Relaxed crystal structures

AgFeMo2O8 (P2/c), relaxed in r2SCAN+U:
{"group": "P2/c", "cell": {"a": 10.011, "b": 5.78, "c": 4.925, "beta": 90.14}, "sites": [["Ag", "2e", 0, 0.2025, 0.25], ["Fe", "2f", 0.5, 0.1737, 0.25], ["Mo", "4g", 0.2662, 0.3111, 0.7549], ["O", "4g", 0.151, 0.1224, 0.8867], ["O", "4g", 0.1723, 0.4106, 0.4548], ["O", "4g", 0.376, 0.3786, 0.0708], ["O", "4g", 0.3914, 0.122, 0.5899]]}

TlGdMo2O8 (Pbcn), relaxed in r2SCAN+U:
{"group": "Pbcn", "cell": {"a": 5.118, "b": 18.847, "c": 8.069}, "sites": [["Tl", "4c", 0, 0.2291, 0.25], ["Gd", "4c", 0, 0.994, 0.25], ["Mo", "8d", 0.0198, 0.4001, 0.5159], ["O", "8d", 0.1052, 0.315, 0.9772], ["O", "8d", 0.2261, 0.4026, 0.3408], ["O", "8d", 0.2382, 0.4092, 0.6881], ["O", "8d", 0.248, 0.4645, 0.0037]]}

TlFeMo2O8 (Pnma), relaxed in r2SCAN+U:
{"group": "Pnma", "cell": {"a": 14.893, "b": 5.7, "c": 8.906}, "sites": [["Tl", "4c", 0.1189, 0.25, 0.0706], ["Fe", "4c", 0.3788, 0.25, 0.1827], ["Mo", "4c", 0.2203, 0.25, 0.4937], ["Mo", "4c", 0.471, 0.25, 0.7949], ["O", "4c", 0.1319, 0.25, 0.3691], ["O", "4c", 0.3198, 0.25, 0.3827], ["O", "4c", 0.3755, 0.25, 0.6838], ["O", "4c", 0.442, 0.25, 0.9868], ["O", "8d", 0.0363, 0.5011, 0.7551], ["O", "8d", 0.2094, 0.5103, 0.6045]]}

TlFeMo2O8 (P-3), relaxed in r2SCAN+U:
{"group": "P-3", "cell": {"a": 5.62, "c": 7.432}, "sites": [["Tl", "1b", 0, 0, 0.5], ["Fe", "1a", 0, 0, 0], ["Mo", "2d", "1/3", "2/3", 0.233], ["O", "2d", "1/3", "2/3", 0.4649], ["O", "6g", 0.1073, 0.3244, 0.1588]]}

TlFeMo2O8 (P-3m1), relaxed in HSE06:
{"group": "P-3m1", "cell": {"a": 5.697, "c": 7.627}, "sites": [["Tl", "1a", 0, 0, 0], ["Fe", "1b", 0, 0, 0.5], ["Mo", "2d", "1/3", "2/3", 0.2736], ["O", "2d", "1/3", "2/3", 0.0497], ["O", "6i", 0.163, 0.837, 0.3455]]}

NaCeMo2O8 (I-4), relaxed in r2SCAN+U:
{"group": "I-4", "cell": {"a": 5.313, "c": 11.531}, "sites": [["Na", "2a", 0, 0, 0], ["Ce", "2c", 0, 0.5, 0.25], ["Mo", "2b", 0, 0, 0.5], ["Mo", "2d", 0, 0.5, 0.75], ["O", "8g", 0.1437, 0.2364, 0.4135], ["O", "8g", 0.1506, 0.7397, 0.832]]}

LiCrMo2O8 (P-1), relaxed in r2SCAN+U:
{"group": "P-1", "cell": {"a": 6.704, "b": 7.147, "c": 7.251, "alpha": 91.08, "beta": 110.11, "gamma": 105.51}, "sites": [["Li", "2i", 0.2268, 0.0495, 0.2443], ["Cr", "2i", 0.4088, 0.6006, 0.8231], ["Mo", "2i", 0.176, 0.5313, 0.2815], ["Mo", "2i", 0.3315, 0.0747, 0.7834], ["O", "2i", 0.0936, 0.9821, 0.8327], ["O", "2i", 0.1167, 0.5529, 0.8502], ["O", "2i", 0.2402, 0.5346, 0.5389], ["O", "2i", 0.2493, 0.0755, 0.5329], ["O", "2i", 0.282, 0.7714, 0.2427], ["O", "2i", 0.3087, 0.3657, 0.2194], ["O", "2i", 0.4234, 0.3393, 0.8887], ["O", "2i", 0.4802, 0.8863, 0.8405]]}
